Relaxed structures from a DFT study of an adatom of Ti on free-standing monolayer SnS (puckered)

They can include metastable forms and reference structures, such as a clean host or a free molecule. Learned potentials proposed many of the starting structures, and made any amorphous part.

A slab (S98Sn98Ti, charge -2, net moment 2 μB), relaxed in r2SCAN+rVV10:
197
Lattice="27.7113 0 0 0 30.4743 0 0 0 19" pbc="T T F"
Sn 27.689 0.016 7.227
Sn 7.908 -0.001 7.329
S 25.915 2.312 7.254
Sn 0.025 4.298 7.323
Sn 3.966 21.778 7.291
Sn 7.933 21.758 7.31
Sn 11.892 21.75 7.332
Sn 23.732 21.811 7.342
Sn 27.699 21.792 7.3
Sn 7.908 26.048 7.268
Sn 11.854 26.083 7.282
Sn 15.812 26.139 7.315
Sn 3.948 26.155 7.282
Sn 23.73 26.176 7.316
Sn 27.698 26.162 7.264
Sn 3.965 30.407 7.28
Sn 11.843 30.452 7.347
Sn 19.732 0.034 7.45
Sn 23.646 0.07 7.381
Sn 3.953 4.398 7.414
Sn 3.928 13.033 7.439
Sn 27.694 13.073 7.414
Sn 3.975 17.43 7.356
Sn 7.945 17.403 7.385
Sn 11.916 17.386 7.425
Sn 23.729 17.429 7.415
Sn 27.706 17.435 7.362
Sn 15.84 21.78 7.365
Sn 19.782 21.809 7.378
Sn 19.779 26.184 7.358
Sn 15.778 30.469 7.381
Sn 7.916 4.416 7.46
Sn 11.897 4.393 7.534
Sn 3.883 8.725 7.508
Sn 7.923 8.722 7.537
Sn 7.933 13.036 7.488
Sn 11.949 13.01 7.546
Sn 23.725 13.039 7.526
Sn 15.867 17.388 7.463
Sn 19.787 17.415 7.464
Sn 15.879 4.309 7.619
Sn 23.651 8.225 7.617
Sn 27.468 8.557 7.646
Sn 11.948 8.701 7.622
Sn 15.935 12.962 7.602
Sn 19.84 12.971 7.609
S 2.026 2.607 7.728
Sn 23.88 4.322 7.672
S 1.97 20.049 7.731
S 5.933 20.028 7.744
S 5.948 24.324 7.704
S 9.878 24.309 7.714
S 1.967 24.411 7.677
S 13.827 24.355 7.718
S 25.715 24.415 7.706
S 2.081 28.606 7.673
S 5.973 28.7 7.71
S 9.861 28.724 7.726
S 13.763 28.673 7.723
S 17.746 28.705 7.742
S 25.679 28.79 7.679
S 5.936 2.674 7.794
S 9.889 2.67 7.848
Sn 19.898 4.275 7.815
Sn 15.991 8.626 7.769
S 1.986 15.719 7.808
S 5.952 15.683 7.813
S 25.721 15.713 7.836
S 9.915 20.003 7.765
S 13.879 20.024 7.801
S 17.818 20.056 7.828
S 21.76 20.07 7.807
S 25.713 20.066 7.758
S 17.808 24.416 7.766
S 21.755 24.42 7.756
S 21.724 28.733 7.801
S 13.836 2.623 7.921
S 1.889 6.993 7.902
S 5.917 7.012 7.919
S 1.948 11.313 7.876
S 5.927 11.316 7.908
S 25.741 11.39 7.906
S 9.923 15.66 7.852
S 13.894 15.651 7.9
S 17.836 15.669 7.944
S 21.76 15.703 7.915
S 17.752 2.493 7.958
S 9.915 7 7.986
Sn 20.032 8.399 7.977
S 9.927 11.314 7.963
S 13.923 11.27 8.04
S 13.912 6.966 8.09
S 17.89 11.229 8.103
S 21.801 11.299 8.1
S 21.844 2.587 8.241
S 25.608 6.751 8.316
S 17.922 6.859 8.306
S 21.925 6.613 8.699
S 0.04 0.352 9.764
S 3.968 0.381 9.8
Sn 25.621 2.3 9.782
S 3.938 22.236 9.81
S 7.918 22.175 9.833
S 11.876 22.208 9.85
S -0.002 22.257 9.814
S 3.995 26.501 9.818
S 7.907 26.502 9.791
S 11.812 26.496 9.801
S 15.776 26.535 9.826
S 23.77 26.588 9.837
S 27.708 26.589 9.779
S 15.699 0.254 9.907
S 7.884 0.419 9.857
S 11.799 0.372 9.881
S 23.821 0.421 9.932
S 27.644 4.646 9.886
S 3.892 4.795 9.95
S 0.02 13.588 9.936
S 3.951 13.551 9.948
S 0.002 17.925 9.877
S 3.958 17.907 9.873
S 7.918 17.89 9.9
S 11.891 17.88 9.937
S 23.761 17.932 9.929
S 15.826 22.26 9.88
S 19.788 22.274 9.897
S 23.755 22.272 9.861
S 19.776 26.592 9.89
S 19.646 0.219 9.972
S 7.879 4.789 10
S 3.918 9.145 10.035
S 23.853 9.344 10.025
S 7.912 13.535 9.997
S 23.781 13.598 10.038
S 15.847 17.902 9.974
S 19.799 17.932 9.977
S 11.846 4.761 10.077
S 7.899 9.17 10.064
S 11.882 9.156 10.145
S 27.682 9.189 10.111
S 11.892 13.529 10.051
S 15.867 13.527 10.101
S 19.83 13.549 10.116
S 15.788 4.664 10.174
Ti 25.177 5.187 10.211
Sn 1.974 24.01 10.212
Sn 5.939 23.957 10.234
Sn 25.737 24.03 10.238
Sn 5.937 28.248 10.239
Sn 1.976 28.327 10.198
Sn 25.743 28.393 10.221
Sn 1.924 2.105 10.256
Sn 5.89 2.131 10.299
S 19.643 4.345 10.349
S 15.874 9.129 10.276
Sn 1.995 15.314 10.342
Sn 5.929 15.287 10.345
Sn 5.944 19.648 10.279
Sn 9.901 19.64 10.3
Sn 13.857 19.644 10.337
Sn 1.987 19.666 10.266
Sn 21.782 19.68 10.339
Sn 25.745 19.679 10.292
Sn 9.893 23.939 10.252
Sn 13.843 24.007 10.259
Sn 17.795 24.025 10.296
Sn 21.775 24.022 10.284
Sn 9.877 28.237 10.25
Sn 13.838 28.276 10.261
Sn 21.763 28.311 10.314
Sn 17.805 28.395 10.3
Sn 13.825 2.023 10.418
Sn 9.859 2.127 10.351
Sn 1.8 6.443 10.4
Sn 5.863 6.504 10.429
S 19.883 9.16 10.413
Sn 1.95 10.903 10.417
Sn 5.896 10.886 10.438
Sn 9.901 15.275 10.387
Sn 13.878 15.273 10.435
Sn 25.764 15.334 10.374
Sn 17.814 19.667 10.361
Sn 17.84 2.086 10.492
Sn 9.863 6.491 10.495
Sn 9.891 10.892 10.492
Sn 25.812 11.05 10.471
Sn 17.837 15.279 10.479
Sn 21.801 15.319 10.45
Sn 13.856 6.434 10.59
Sn 13.889 10.867 10.576
Sn 17.87 10.861 10.649
Sn 21.8 2.076 10.746
Sn 21.803 10.963 10.65
Sn 17.88 6.202 10.79
Sn 22.24 6.381 11.333
S 23.478 4.176 11.485
Sn 24.835 7.702 11.773
